Relaxed point defects in Na3AsO3S (R3c)

Each is one defect in a periodic cell, named by the atoms that it adds and removes. Nearby atoms may have rearranged, and its site needn't be the most stable one. Unless it was free, the lattice is the bulk crystal's, which may come from another functional.

O in place of one Na atom (As8Na23O25S8, charge +1), loosely relaxed in r2SCAN:
64
Lattice="0 9.9247 3.9567 8.5951 -4.9624 3.9567 8.5951 4.9624 -3.9567" pbc="T T T"
S 8.651 4.957 -2.878
S 4.302 2.526 -0.866
S 8.734 9.916 -0.762
As 8.623 4.949 -0.732
S 14.308 3.019 -0.49
O 14.763 1.643 -0.295
O 9.484 3.584 -0.172
O 7.004 4.887 -0.195
Na 7.212 2.487 -0.082
O 9.335 6.377 -0.126
Na 2.963 5.014 -0.031
Na 11.428 5.391 -0.02
Na 11.604 9.733 0.063
Na 7.093 7.299 0.174
S 4.241 7.291 1.118
S 12.959 7.426 1.114
S 8.382 -0.066 1.151
As 4.235 2.478 1.306
As 8.639 9.918 1.393
Na 5.588 0.048 1.543
O 12.063 1.416 1.5
As 12.941 2.864 1.535
Na 14.385 0.207 1.678
O 3.457 1.049 1.811
O 5.855 2.41 1.847
Na 9.936 2.669 1.848
O 11.929 4.165 1.838
Na 1.256 2.618 1.9
O 3.457 3.855 1.91
Na 5.872 4.887 1.921
O 7.832 8.529 1.949
Na 5.712 10.115 1.949
O 7.809 11.315 1.909
Na 10.049 12.384 1.872
Na 9.826 7.188 2.029
O 10.231 9.963 1.994
Na 14.797 5.063 2.186
O 14.325 2.761 2.457
S 8.593 4.785 2.993
As 8.495 -0.275 3.27
As 4.242 7.372 3.278
As 12.884 7.441 3.28
O 5.013 8.82 3.73
O 9.628 -1.386 3.771
O 11.272 7.333 3.82
O 13.566 8.895 3.829
Na 6.914 2.623 3.889
O 5.131 6.053 3.893
O 13.771 6.123 3.891
O 2.668 7.361 3.911
Na 7.137 7.539 3.885
Na 2.658 9.812 3.896
O 6.789 -0.837 4.004
O 8.696 1.205 4.025
Na 11.68 4.858 4.006
Na 15.769 7.698 4.006
Na 11.252 9.753 4.008
As 8.664 4.92 5.169
O 8.072 6.438 5.579
O 10.26 4.754 5.749
O 7.736 3.642 5.822
Na 5.853 5.097 5.937
Na 10.247 7.216 5.923
Na 9.818 2.33 5.979

O in place of one Na atom (As8Na23O25S8, charge -1), loosely relaxed in r2SCAN:
64
Lattice="0 9.9247 3.9567 8.5951 -4.9624 3.9567 8.5951 4.9624 -3.9567" pbc="T T T"
S 8.682 4.672 -2.912
Na 9.063 7.482 -2.346
S 4.225 2.455 -0.864
S 12.875 2.531 -0.894
S 8.588 9.944 -0.878
As 8.568 4.828 -0.745
O 6.976 4.709 -0.154
O 9.236 6.31 -0.235
O 9.488 3.526 -0.148
Na 11.4 5.214 -0.093
Na 7.273 2.291 -0.028
Na 7.002 7.272 -0.026
S 4.34 7.489 1.044
S 8.59 0.041 1.085
S 12.873 7.405 1.091
As 12.769 2.558 1.23
As 4.271 2.483 1.32
As 8.596 9.881 1.286
O 15.33 1.746 1.498
O 12.121 1.117 1.828
O 5.898 2.376 1.828
O 11.971 3.927 1.806
O 7.819 8.465 1.821
O 10.211 9.893 1.825
O 3.449 1.103 1.861
Na 9.904 2.696 1.937
O 3.645 3.96 1.865
Na 5.922 4.84 1.945
Na 14.565 5.08 1.88
Na 9.899 7.274 1.89
Na 5.663 10.142 1.922
O 7.772 11.254 1.862
Na 10.229 12.302 1.89
Na 14.112 -0.236 2.012
Na 5.63 -0.084 1.966
O 14.361 2.817 1.965
S 8.614 4.928 3.024
As 4.36 7.466 3.221
Na 15.078 10.682 3.215
As 8.615 0.08 3.268
As 12.903 7.48 3.252
O 5.271 6.139 3.736
O 9.562 -1.224 3.779
O 7.019 0.123 3.834
O 9.392 1.507 3.797
O 13.738 6.098 3.803
O 2.756 7.359 3.786
O 11.291 7.451 3.805
O 5.059 8.916 3.787
O 13.689 8.869 3.834
Na 6.965 2.518 3.932
Na 11.643 4.856 3.889
Na 15.79 7.524 3.892
Na 7.21 7.609 3.944
Na 2.734 9.868 3.907
Na 11.273 9.864 3.905
Na 11.472 0.198 3.987
Na 3.172 4.838 3.983
As 8.678 4.954 5.199
O 10.297 4.833 5.724
O 8.058 6.441 5.716
O 7.817 3.63 5.832
Na 9.922 2.377 5.898
Na 10.175 7.426 5.907

O in place of one Na atom (As8Na23O25S8, charge -3), loosely relaxed in r2SCAN:
64
Lattice="0 9.9247 3.9567 8.5951 -4.9624 3.9567 8.5951 4.9624 -3.9567" pbc="T T T"
S 8.653 4.846 -2.88
Na 9.836 7.738 -1.989
S 12.74 2.3 -0.908
S 8.375 9.874 -0.859
S 4.16 2.486 -0.778
As 8.594 4.937 -0.721
O 6.985 4.82 -0.177
O 9.247 6.408 -0.161
O 9.509 3.639 -0.138
Na 6.941 7.364 -0.084
Na 7.334 2.309 0.06
Na 11.41 5.104 0.079
S 8.869 0.257 0.887
S 4.278 7.229 0.983
As 12.921 2.341 1.229
S 12.769 7.331 1.231
As 8.498 9.867 1.289
As 4.2 2.503 1.396
O 14.547 2.279 1.736
O 12.209 3.782 1.801
O 10.132 9.784 1.756
O 7.789 11.335 1.812
Na 9.935 -2.291 1.899
O 12.116 0.997 1.887
O 3.432 1.083 1.949
O 5.824 2.562 1.89
O 7.626 8.52 1.866
Na 14.11 -0.225 2.017
Na 10.026 2.439 1.95
O 3.36 3.866 1.968
Na 6.049 4.919 1.961
Na 14.369 4.854 1.995
Na 5.665 10.156 2.009
Na 10.138 12.231 1.969
Na 9.756 7.321 2.08
Na 5.39 -0.143 2.285
O 7.174 -1.323 2.388
S 8.766 4.756 3.016
As 8.212 -0.178 3.222
As 4.262 7.377 3.161
As 12.811 7.344 3.395
Na 7.257 -3.017 3.715
O 9.229 1.242 3.705
O 5.282 6.146 3.717
O 4.823 8.898 3.676
Na 11.178 0.023 3.838
O 2.676 7.147 3.753
Na 15.786 7.611 3.83
O 9.27 -1.394 3.925
Na 7.084 2.501 3.917
Na 11.641 4.578 3.86
O 13.547 5.892 3.914
O 11.195 7.419 3.921
Na 11.335 9.835 3.869
Na 2.702 9.857 3.889
O 13.69 8.649 4.01
O 6.836 0.369 4.15
Na 3.266 4.825 4.157
Na 7.074 7.773 4.318
As 8.804 4.743 5.209
O 10.416 4.568 5.737
O 8.187 6.214 5.706
Na 9.849 2.037 5.792
O 7.943 3.412 5.809

O in place of one Na atom (As8Na23O25S8, charge +2, atomic moments summing to 0.7 μB), loosely relaxed in r2SCAN:
64
Lattice="0 9.9247 3.9567 8.5951 -4.9624 3.9567 8.5951 4.9624 -3.9567" pbc="T T T"
S 8.607 4.982 -2.872
S 4.275 2.541 -0.868
S 8.722 9.923 -0.783
As 8.592 4.982 -0.711
S 14.358 3.033 -0.482
O 14.955 1.701 -0.326
O 9.458 3.607 -0.177
O 6.975 4.913 -0.172
Na 7.183 2.502 -0.116
O 9.321 6.403 -0.115
Na 2.971 5.02 0.002
Na 11.409 5.381 -0.018
Na 11.605 9.727 0.059
Na 7.083 7.32 0.209
S 8.409 -0.073 1.1
S 4.228 7.307 1.128
S 12.953 7.394 1.117
As 4.232 2.487 1.306
As 8.638 9.934 1.382
Na 5.599 0.094 1.531
O 12.098 1.299 1.595
As 12.913 2.777 1.633
Na 14.297 0.028 1.774
O 3.457 1.055 1.822
O 5.86 2.426 1.837
Na 9.853 2.632 1.837
O 11.871 4.07 1.827
Na 1.27 2.644 1.912
O 3.453 3.864 1.91
Na 5.844 4.885 1.932
O 7.807 8.564 1.949
O 7.827 11.341 1.899
Na 10.051 12.375 1.884
Na 1.255 7.267 2.048
Na 9.866 7.279 2.005
O 10.235 9.941 1.977
Na 5.717 10.111 1.955
Na 14.789 5.091 2.168
O 14.357 2.786 2.452
S 8.626 4.829 3.006
As 8.556 -0.231 3.192
As 4.245 7.376 3.296
As 12.89 7.438 3.282
O 5.033 8.816 3.748
O 9.614 -1.378 3.762
O 11.278 7.332 3.831
O 13.576 8.9 3.813
O 6.741 -0.746 3.908
O 8.76 1.252 3.938
Na 6.905 2.62 3.873
O 5.133 6.047 3.891
O 13.775 6.116 3.892
O 2.673 7.373 3.934
Na 7.134 7.541 3.866
Na 2.675 9.82 3.911
Na 11.676 4.873 4.015
Na 15.78 7.665 3.988
Na 11.251 9.726 3.988
As 8.674 4.872 5.18
O 8.016 6.383 5.574
O 7.741 3.593 5.807
O 10.261 4.754 5.777
Na 5.846 5.079 5.926
Na 10.241 7.202 5.918

O in place of one Na atom (As8Na23O25S8, charge -2, atomic moments summing to 0.7 μB), loosely relaxed in r2SCAN:
64
Lattice="0 9.9247 3.9567 8.5951 -4.9624 3.9567 8.5951 4.9624 -3.9567" pbc="T T T"
S 8.596 4.904 -2.864
Na 9.863 7.683 -1.991
S 12.826 2.381 -0.913
S 4.18 2.483 -0.815
S 8.424 9.838 -0.833
As 8.585 4.926 -0.7
O 6.974 4.824 -0.154
O 9.473 3.587 -0.141
O 9.278 6.373 -0.128
Na 7.313 2.312 0.037
Na 11.424 5.091 0.031
Na 6.951 7.352 -0.039
S 8.923 0.22 0.95
S 4.257 7.314 0.996
S 12.799 7.319 1.195
As 12.89 2.392 1.251
As 8.533 9.862 1.326
As 4.203 2.467 1.354
O 12.071 1.025 1.842
O 14.513 2.334 1.771
O 12.142 3.809 1.828
O 10.164 9.818 1.808
O 3.399 1.068 1.903
O 5.825 2.46 1.874
O 3.407 3.855 1.931
O 7.69 8.505 1.921
O 7.79 11.308 1.854
Na 10.173 12.258 1.94
Na 14.137 -0.182 1.979
Na 10.005 2.551 2.001
Na 14.39 4.826 2.015
Na 5.969 4.871 1.953
Na 9.785 7.26 2.037
Na 5.657 10.121 1.996
O 7.395 -1.115 2.062
Na 5.421 -0.145 2.104
S 8.643 4.782 3.073
As 4.253 7.39 3.172
As 8.341 -0.105 3.266
As 12.819 7.321 3.368
Na 7.199 -2.812 3.692
O 5.238 6.124 3.711
O 4.855 8.887 3.723
O 9.278 1.287 3.768
O 2.667 7.192 3.77
Na 11.422 9.8 3.836
O 9.285 -1.405 3.89
Na 11.28 0.054 3.864
Na 11.59 4.666 3.903
O 13.589 5.896 3.899
O 11.195 7.341 3.886
Na 15.754 7.619 3.908
Na 2.671 9.82 3.903
Na 6.92 2.453 4.009
O 13.634 8.663 3.992
O 6.87 0.217 4.096
Na 3.244 4.812 4.132
Na 7.083 7.575 4.177
As 8.697 4.744 5.267
O 10.323 4.635 5.768
O 8.071 6.208 5.788
Na 9.85 2.1 5.858
O 7.889 3.377 5.853
Na 10.007 7.462 5.89

O in place of one As atom (As7Na24O25S8, charge -1), loosely relaxed in r2SCAN:
64
Lattice="0 9.9247 3.9567 8.5951 -4.9624 3.9567 8.5951 4.9624 -3.9567" pbc="T T T"
S 8.6 4.943 -2.994
Na 10.018 2.582 -2.033
Na 5.846 4.88 -2.031
Na 9.939 7.408 -2
S 4.358 2.526 -0.855
S 12.787 2.453 -0.86
S 8.587 9.943 -0.863
O 8.532 4.806 -0.477
Na 7.277 2.399 -0.038
O 9.243 3.655 -0.001
O 7.154 4.769 -0.024
Na 11.204 5.196 -0.007
O 9.454 6.602 0.025
Na 7.275 7.196 -0.036
S 8.592 0.028 1.117
S 4.355 7.395 1.12
S 12.92 7.431 1.142
As 4.306 2.467 1.318
As 12.851 2.455 1.311
As 8.576 9.937 1.308
O 3.464 1.084 1.835
O 14.47 2.403 1.846
O 12.012 1.092 1.886
O 5.91 2.415 1.894
O 3.546 3.883 1.875
O 12.084 3.877 1.859
O 7.697 8.601 1.886
O 10.179 9.89 1.88
O 7.823 11.367 1.855
Na 5.514 -0.163 2.02
Na 9.957 2.694 2.043
Na 14.503 4.839 2.001
Na 5.945 4.855 2.043
Na 5.704 10.09 1.976
Na 9.872 7.369 2.052
S 8.605 4.993 3.082
As 8.594 -0.016 3.287
As 4.292 7.412 3.292
As 12.911 7.444 3.307
O 9.473 -1.37 3.824
O 6.986 -0.097 3.844
O 2.676 7.369 3.823
O 9.329 1.411 3.865
Na 2.957 4.779 3.945
Na 11.626 4.829 3.929
O 5.137 6.049 3.871
O 13.729 6.056 3.863
O 11.303 7.417 3.872
Na 7.185 7.661 3.945
Na 15.827 7.699 3.94
O 5.045 8.836 3.852
O 13.676 8.861 3.859
Na 11.284 9.874 3.942
Na 7.383 -2.676 3.978
Na 11.502 0.159 3.959
Na 6.973 2.373 3.965
Na 2.605 9.821 3.958
As 8.6 4.977 5.247
O 7.728 3.61 5.77
O 10.222 4.895 5.772
O 7.853 6.412 5.785
Na 9.85 2.366 5.943
Na 5.712 5.156 5.949
Na 10.244 7.348 5.946

O in place of one As atom (As7Na24O25S8, charge -3), loosely relaxed in r2SCAN:
64
Lattice="0 9.9247 3.9567 8.5951 -4.9624 3.9567 8.5951 4.9624 -3.9567" pbc="T T T"
S 8.852 4.741 -2.893
Na 9.811 7.236 -2.034
S 13.328 2.41 -1.154
S 4.264 2.644 -0.778
S 8.41 9.886 -0.828
Na 8.205 3.196 -0.678
Na 10.939 4.913 -0.175
Na 6.981 7.407 -0.237
Na 10.936 0.189 0.027
Na 15.88 2.008 0.036
O 7.145 5.165 0.017
O 10.787 2.575 0.092
O 9.161 6.53 0.079
O 8.568 5.223 0.375
S 4.37 7.365 0.947
As 12.517 2.515 0.988
S 12.821 7.545 1.228
S 8.364 0.014 1.259
As 8.493 9.947 1.335
As 4.203 2.563 1.393
O 14.222 2.449 1.653
O 12.109 4.032 1.748
O 10.129 9.893 1.808
Na 10.674 12.295 1.826
Na 14.229 0.147 1.932
O 3.443 1.116 1.875
O 12.006 1.075 1.85
O 3.275 3.892 1.908
Na 14.256 4.773 1.948
O 7.749 11.374 1.876
O 5.768 2.622 2.036
Na 6.112 4.92 1.969
O 7.675 8.608 1.99
Na 10.163 -2.558 2.058
Na 5.516 -0.033 2.067
Na 9.987 2.482 2.148
Na 9.831 7.402 2.091
Na 5.652 10.327 2.068
S 8.724 4.89 3.068
As 4.345 7.382 3.104
As 8.465 -0.049 3.423
As 12.846 7.548 3.404
O 2.751 7.117 3.631
O 5.334 6.127 3.706
O 4.899 8.887 3.685
Na 11.649 4.71 3.835
O 9.184 -1.506 3.919
Na 11.512 0.179 3.893
Na 2.935 4.798 3.933
O 13.518 6.072 3.93
O 13.823 8.835 3.918
Na 2.682 9.809 3.924
O 6.89 0.164 4.003
O 9.423 1.257 3.963
Na 6.858 2.444 4.005
O 11.24 7.694 3.961
Na 15.91 7.798 3.979
Na 7.101 7.684 4.071
As 8.714 4.904 5.224
O 7.796 3.562 5.75
O 10.338 4.829 5.738
O 7.975 6.344 5.737
Na 5.787 5.056 5.883
Na 9.788 2.248 5.977

O in place of one As atom (As7Na24O25S8, charge -2, atomic moments summing to 0.7 μB), loosely relaxed in r2SCAN:
64
Lattice="0 9.9247 3.9567 8.5951 -4.9624 3.9567 8.5951 4.9624 -3.9567" pbc="T T T"
S 8.675 4.856 -2.794
Na 9.85 7.406 -2.075
S 13.279 2.464 -1.133
S 8.436 9.859 -0.864
S 4.289 2.66 -0.79
Na 8.307 2.97 -0.498
Na 6.944 7.412 -0.315
Na 11.116 4.934 -0.162
O 7.263 5.091 -0.109
Na 10.921 0.159 0.037
Na 15.806 2.154 0.008
O 9.211 6.428 -0.03
O 10.721 2.599 0.109
O 8.574 5.244 0.439
As 12.489 2.52 1.008
S 4.373 7.35 0.963
S 8.347 0.046 1.22
S 12.796 7.496 1.204
As 8.533 9.891 1.299
As 4.211 2.582 1.379
O 14.193 2.441 1.668
O 11.969 1.076 1.841
O 12.081 4.021 1.796
O 10.166 9.839 1.784
Na 14.149 0.126 1.85
O 3.455 1.126 1.856
O 3.242 3.885 1.886
Na 14.236 4.789 1.929
Na 6.117 4.964 1.915
O 7.724 8.527 1.917
O 7.81 11.324 1.861
Na 10.7 12.199 1.863
Na 10.173 -2.536 2.039
Na 5.54 -0.02 2.011
O 5.769 2.679 2.035
Na 9.885 7.371 2.058
Na 5.68 10.332 2.076
Na 10.015 2.536 2.201
S 8.711 4.895 3.139
As 4.346 7.398 3.122
As 8.458 -0.019 3.385
As 12.836 7.531 3.378
O 5.298 6.111 3.718
O 2.741 7.19 3.659
O 4.938 8.888 3.696
O 9.189 -1.474 3.871
Na 11.486 0.173 3.88
O 9.402 1.283 3.95
Na 11.658 4.733 3.905
Na 2.993 4.813 3.917
O 13.561 6.088 3.928
O 11.232 7.64 3.949
O 13.778 8.852 3.87
O 6.881 0.161 3.974
Na 6.847 2.456 4.031
Na 7.134 7.659 4.045
Na 15.828 7.737 4.013
Na 2.678 9.787 3.995
As 8.689 4.908 5.29
O 7.794 3.56 5.834
O 10.3 4.835 5.841
O 7.945 6.348 5.792
Na 5.743 5.098 5.888
Na 9.804 2.229 5.959

S in place of one Na atom (As8Na23O24S9, charge +1), loosely relaxed in r2SCAN:
64
Lattice="0 9.9247 3.9567 8.5951 -4.9624 3.9567 8.5951 4.9624 -3.9567" pbc="T T T"
S 8.103 5.219 -2.892
S 12.904 2.453 -0.972
S 8.535 9.989 -0.853
S 4.256 2.41 -0.842
As 8.518 5.053 -0.629
O 9.479 3.7 -0.334
O 6.93 4.902 -0.083
O 9.251 6.49 -0.148
Na 7.272 2.339 -0.005
Na 11.467 5.198 -0.014
Na 6.971 7.461 0.13
S 15.977 2.176 0.879
S 8.582 0.053 1.136
As 12.856 2.407 1.129
S 4.329 7.411 1.127
S 12.866 7.403 1.114
As 4.255 2.443 1.332
As 8.594 10.006 1.311
O 12.091 1.074 1.814
O 14.59 2.27 1.814
O 12.3 3.844 1.802
O 7.898 11.474 1.837
O 3.344 1.104 1.864
O 5.864 2.347 1.874
O 3.56 3.892 1.892
Na 14.47 4.999 1.93
O 7.714 8.677 1.908
O 10.205 9.894 1.851
Na 10.281 12.272 1.942
Na 13.992 -0.34 2.031
Na 5.656 -0.123 1.996
Na 9.972 2.597 1.954
Na 1.393 2.876 2.017
Na 9.837 7.375 2
Na 5.698 10.129 1.973
Na 5.887 4.836 2.056
S 8.669 4.871 2.967
As 8.622 -0.015 3.321
As 4.323 7.448 3.303
As 12.856 7.438 3.281
O 9.597 -1.308 3.82
O 9.383 1.422 3.844
O 13.71 6.073 3.846
O 2.707 7.422 3.849
O 11.253 7.396 3.845
Na 15.728 7.551 3.816
O 5.068 8.878 3.845
O 13.633 8.853 3.824
Na 2.78 9.89 3.837
O 7.026 -0.02 3.909
Na 7.006 2.405 3.931
Na 11.655 4.786 3.927
O 5.165 6.089 3.885
Na 11.202 9.772 3.944
Na 11.486 0.195 3.992
Na 3.107 4.829 4.018
Na 7.203 7.709 3.979
As 8.669 4.921 5.151
O 7.982 6.379 5.648
O 7.757 3.614 5.765
O 10.259 4.804 5.752
Na 9.908 2.348 5.917
Na 10.145 7.348 5.933
Na 5.886 5.243 6.018

S in place of one Na atom (As8Na23O24S9, charge +3), loosely relaxed in r2SCAN:
64
Lattice="0 9.9247 3.9567 8.5951 -4.9624 3.9567 8.5951 4.9624 -3.9567" pbc="T T T"
S 8.389 5.294 -3.029
Na 10.087 7.888 -1.717
S 12.938 2.494 -1.06
S 4.018 2.539 -0.873
As 8.493 5.154 -0.65
S 8.532 9.969 -0.724
O 9.487 3.82 -0.462
O 6.891 4.928 -0.214
O 9.17 6.584 -0.113
Na 7.379 2.426 0.039
Na 3.204 5.184 0.018
Na 11.473 5.233 -0.015
Na 6.989 7.584 0.183
S 15.949 2.048 0.319
As 12.978 2.506 1.029
S 4.336 7.476 1.067
S 12.758 7.472 1.098
S 8.65 -0.239 1.329
As 4.206 2.507 1.293
As 8.578 10.017 1.443
O 14.98 2.36 1.52
O 5.844 2.397 1.732
O 12.316 1.172 1.802
O 12.531 3.922 1.782
Na 14.077 -0.413 1.941
Na 5.503 -0.022 1.889
O 3.33 1.163 1.869
O 3.549 3.953 1.91
O 7.828 11.472 1.933
Na 10.268 12.325 1.902
Na 5.889 4.921 1.952
Na 14.526 5.123 2.017
Na 1.312 7.197 2.045
O 7.756 8.661 2.049
O 10.194 9.991 1.978
Na 5.67 10.262 2.016
Na 9.828 7.367 2.056
Na 10.228 2.368 2.386
S 8.731 4.652 2.932
As 4.331 7.486 3.25
As 12.86 7.497 3.261
As 8.361 -0.08 3.42
O 5.222 6.144 3.807
O 13.736 6.163 3.849
O 2.735 7.387 3.838
Na 15.754 7.537 3.838
O 5.029 8.933 3.811
O 13.633 8.931 3.765
O 6.799 0.253 3.881
Na 6.685 2.579 3.87
O 11.269 7.426 3.858
Na 2.759 9.876 3.854
Na 11.725 4.86 3.956
Na 7.131 7.618 3.995
Na 11.323 9.808 3.952
O 9.596 0.777 4.136
Na 3.058 4.941 4.058
O 8.522 -1.869 4.327
As 8.685 4.775 5.119
O 7.991 6.247 5.61
O 7.767 3.473 5.72
O 10.266 4.709 5.74
Na 10.157 7.17 5.791
Na 5.827 5.142 5.858

S in place of one Na atom (As8Na23O24S9, charge -1), loosely relaxed in r2SCAN:
64
Lattice="0 9.9247 3.9567 8.5951 -4.9624 3.9567 8.5951 4.9624 -3.9567" pbc="T T T"
S 8.663 4.715 -2.866
S 4.294 2.446 -0.921
S 8.738 9.936 -0.883
S 12.85 2.69 -0.739
As 8.543 4.798 -0.64
O 9.339 3.393 -0.155
O 6.916 4.805 -0.169
O 9.316 6.23 -0.161
Na 7.047 7.332 -0.156
Na 7.223 2.229 -0.053
Na 11.465 5.176 -0.091
S 16.064 1.402 0.823
S 8.605 0.036 1.134
S 12.862 7.367 1.059
S 4.391 7.461 1.213
As 4.262 2.497 1.257
As 8.663 9.895 1.277
As 12.708 2.685 1.439
O 3.274 1.219 1.792
O 5.855 2.309 1.831
Na 1.223 2.626 1.812
O 3.658 3.987 1.811
O 7.825 8.499 1.776
O 7.833 11.281 1.813
Na 14.016 -0.098 1.928
O 12.024 1.176 1.872
Na 9.836 2.609 1.93
O 11.656 3.954 1.852
Na 14.7 5.041 1.942
Na 9.858 7.178 1.934
O 10.256 9.866 1.881
Na 5.723 10.053 1.887
Na 5.7 -0.13 2.045
Na 5.862 4.922 1.989
Na 10.34 12.224 2.024
O 14.144 2.934 2.264
S 8.517 4.85 2.965
As 12.854 7.446 3.223
As 8.671 0.07 3.326
As 4.336 7.472 3.378
O 9.705 -1.178 3.806
O 13.775 6.129 3.801
O 11.254 7.337 3.797
O 13.561 8.893 3.77
Na 2.753 9.908 3.838
O 7.075 0.097 3.884
O 9.393 1.525 3.865
Na 6.974 2.475 3.916
Na 11.646 4.825 3.917
O 2.712 7.48 3.898
Na 15.726 7.59 3.892
Na 7.23 7.71 3.876
O 5.108 8.908 3.889
Na 11.51 0.32 3.979
Na 3.123 4.778 3.974
O 5.147 6.101 3.973
Na 11.286 9.854 3.997
As 8.623 4.952 5.128
O 8.02 6.467 5.546
O 10.228 4.818 5.703
O 7.722 3.673 5.813
Na 9.913 2.424 5.947
Na 10.118 7.413 5.929
Na 5.968 5.567 6.325

S in place of one Na atom (As8Na23O24S9, charge -3), loosely relaxed in r2SCAN:
64
Lattice="0 9.9247 3.9567 8.5951 -4.9624 3.9567 8.5951 4.9624 -3.9567" pbc="T T T"
S 8.723 4.615 -2.899
Na 9.553 7.416 -2.263
S 4.292 2.413 -0.927
S 12.551 2.65 -0.923
S 8.734 9.912 -0.872
As 8.447 4.784 -0.757
O 6.822 4.816 -0.241
Na 11.37 5.069 -0.237
O 9.223 6.208 -0.218
Na 11.44 0.144 -0.069
O 9.156 3.392 -0.107
Na 6.985 7.303 -0.136
Na 7.187 2.182 -0.02
S 15.177 2.15 0.927
S 12.829 7.348 1.02
S 8.646 0.018 1.136
As 4.224 2.517 1.25
As 8.63 9.838 1.288
S 4.477 7.406 1.365
As 13.022 2.696 1.507
O 11.816 3.977 1.604
Na 14.068 -0.169 1.825
O 3.172 1.294 1.768
O 5.805 2.274 1.841
Na 10.08 2.584 1.79
O 3.704 4.043 1.785
O 7.857 8.409 1.798
O 7.728 11.176 1.831
O 12.186 1.201 1.871
Na 9.902 7.118 1.877
O 10.219 9.87 1.881
Na 5.664 9.966 1.877
Na 5.883 4.947 1.969
Na 14.725 4.945 1.974
Na 1.444 7.336 1.975
Na 10.144 12.284 1.973
Na 5.64 -0.255 2.182
S 8.572 4.826 2.961
O 13.692 3.217 3.056
As 12.862 7.493 3.183
As 8.724 0.127 3.323
As 4.381 7.385 3.5
O 13.641 8.925 3.67
O 9.681 -1.182 3.818
O 9.556 1.54 3.803
Na 11.926 4.558 3.78
O 13.774 6.19 3.796
O 11.268 7.485 3.771
O 7.142 0.291 3.899
Na 11.622 0.354 3.915
Na 6.955 2.56 3.904
O 2.727 7.362 3.942
Na 7.273 7.649 3.928
Na 15.761 7.592 3.874
Na 2.747 9.797 3.912
Na 3.123 4.802 4.018
O 5.137 8.853 3.987
O 5.243 6.032 4.099
As 8.744 4.9 5.124
O 10.376 4.776 5.617
O 8.142 6.399 5.617
O 7.889 3.583 5.792
Na 10.203 7.457 5.874
Na 5.99 5.801 6.429

S in place of one Na atom (As8Na23O24S9, charge +2, atomic moments summing to 0.7 μB), loosely relaxed in r2SCAN:
64
Lattice="0 9.9247 3.9567 8.5951 -4.9624 3.9567 8.5951 4.9624 -3.9567" pbc="T T T"
S 8.627 4.879 -2.827
Na 10.021 7.688 -1.778
S 12.875 2.555 -1.074
S 4.073 2.577 -0.891
S 8.557 9.899 -0.727
As 8.596 4.928 -0.634
O 6.959 4.896 -0.173
O 9.463 3.566 -0.082
O 9.323 6.356 -0.08
Na 7.3 2.365 0.025
Na 3.172 5.27 -0.025
Na 11.5 5.27 -0.005
S 15.847 2.188 0.149
Na 7.122 7.396 0.149
As 12.96 2.581 1.022
S 4.413 7.503 1.068
S 12.775 7.517 1.109
S 8.637 -0.163 1.317
As 4.196 2.551 1.279
O 14.878 2.497 1.425
As 8.583 9.941 1.446
O 3.366 1.176 1.849
O 12.327 1.231 1.799
O 5.827 2.478 1.765
O 12.478 3.992 1.779
Na 14.184 -0.306 1.93
Na 5.493 -0.002 1.903
O 3.462 3.97 1.87
Na 5.915 4.933 1.92
Na 10.18 12.361 1.918
Na 10.056 2.539 2.005
Na 14.536 5.121 2.017
Na 1.297 7.216 2.038
Na 9.855 7.27 2.03
O 7.834 8.529 2.023
O 10.197 10.009 1.979
Na 5.638 10.209 1.971
O 7.749 11.339 1.953
S 8.692 4.704 3.014
As 4.35 7.472 3.245
As 12.861 7.514 3.27
As 8.351 0.01 3.395
O 5.237 6.127 3.805
O 13.737 6.17 3.842
O 2.75 7.359 3.818
O 5.047 8.918 3.821
O 13.62 8.949 3.793
O 6.792 0.361 3.869
Na 6.68 2.657 3.9
Na 11.701 4.839 3.936
O 11.264 7.431 3.856
Na 15.77 7.567 3.92
Na 2.72 9.848 3.908
Na 3.006 4.928 4.018
Na 7.162 7.6 3.992
Na 11.329 9.852 3.959
O 9.58 0.908 4.079
O 8.47 -1.766 4.25
As 8.682 4.813 5.183
O 8.002 6.3 5.664
O 7.756 3.512 5.783
O 10.278 4.74 5.768
Na 10.173 7.213 5.809
Na 5.805 5.181 5.895

S in place of one Na atom (As8Na23O24S9, charge -2, atomic moments summing to 0.6 μB), relaxed in r2SCAN:
64
Lattice="0 9.9247 3.9567 8.5951 -4.9624 3.9567 8.5951 4.9624 -3.9567" pbc="T T T"
S 8.593 4.793 -2.901
S 12.535 2.543 -1.23
S 4.292 2.418 -0.928
S 8.731 9.88 -0.853
As 8.483 4.862 -0.746
O 6.856 4.917 -0.23
Na 11.424 4.984 -0.227
O 9.281 6.267 -0.195
Na 11.459 0.165 -0.054
O 9.217 3.467 -0.129
Na 7.235 2.208 -0.027
Na 3.005 5.205 0.021
Na 7.067 7.276 0.124
S 14.739 2.35 0.399
S 12.817 7.333 1.047
S 8.71 0.044 1.132
As 4.251 2.457 1.248
As 8.639 9.847 1.31
S 4.391 7.342 1.37
O 11.919 3.903 1.646
Na 14.167 -0.183 1.792
O 3.277 1.171 1.773
O 5.848 2.302 1.816
Na 1.202 2.547 1.803
Na 10.067 2.614 1.805
As 13.1 2.676 1.757
O 3.625 3.927 1.828
O 7.775 11.227 1.822
Na 14.758 5.064 1.943
Na 9.919 7.162 1.917
O 7.84 8.458 1.878
O 10.228 9.86 1.895
Na 5.691 9.964 1.885
Na 10.021 12.305 1.917
O 12.282 1.191 2.012
Na 5.839 4.913 1.963
Na 1.419 7.319 1.953
Na 5.641 -0.248 2.139
S 8.57 4.851 2.966
O 13.996 3.255 3.074
As 12.849 7.465 3.21
As 8.735 0.143 3.318
As 4.335 7.376 3.513
O 13.611 8.906 3.702
O 9.609 -1.209 3.849
O 9.618 1.523 3.796
O 13.778 6.168 3.811
O 11.262 7.417 3.809
O 7.153 0.352 3.873
Na 6.914 2.593 3.878
Na 11.914 4.619 3.87
O 2.675 7.367 3.923
Na 15.766 7.588 3.866
O 5.134 8.836 3.926
Na 2.706 9.785 3.898
Na 3.082 4.787 4.006
O 5.208 5.992 4.006
Na 7.259 7.666 3.963
As 8.707 4.912 5.135
O 10.327 4.77 5.654
O 8.077 6.391 5.655
O 7.814 3.605 5.781
Na 10.168 7.445 5.903
Na 5.885 5.515 6.174
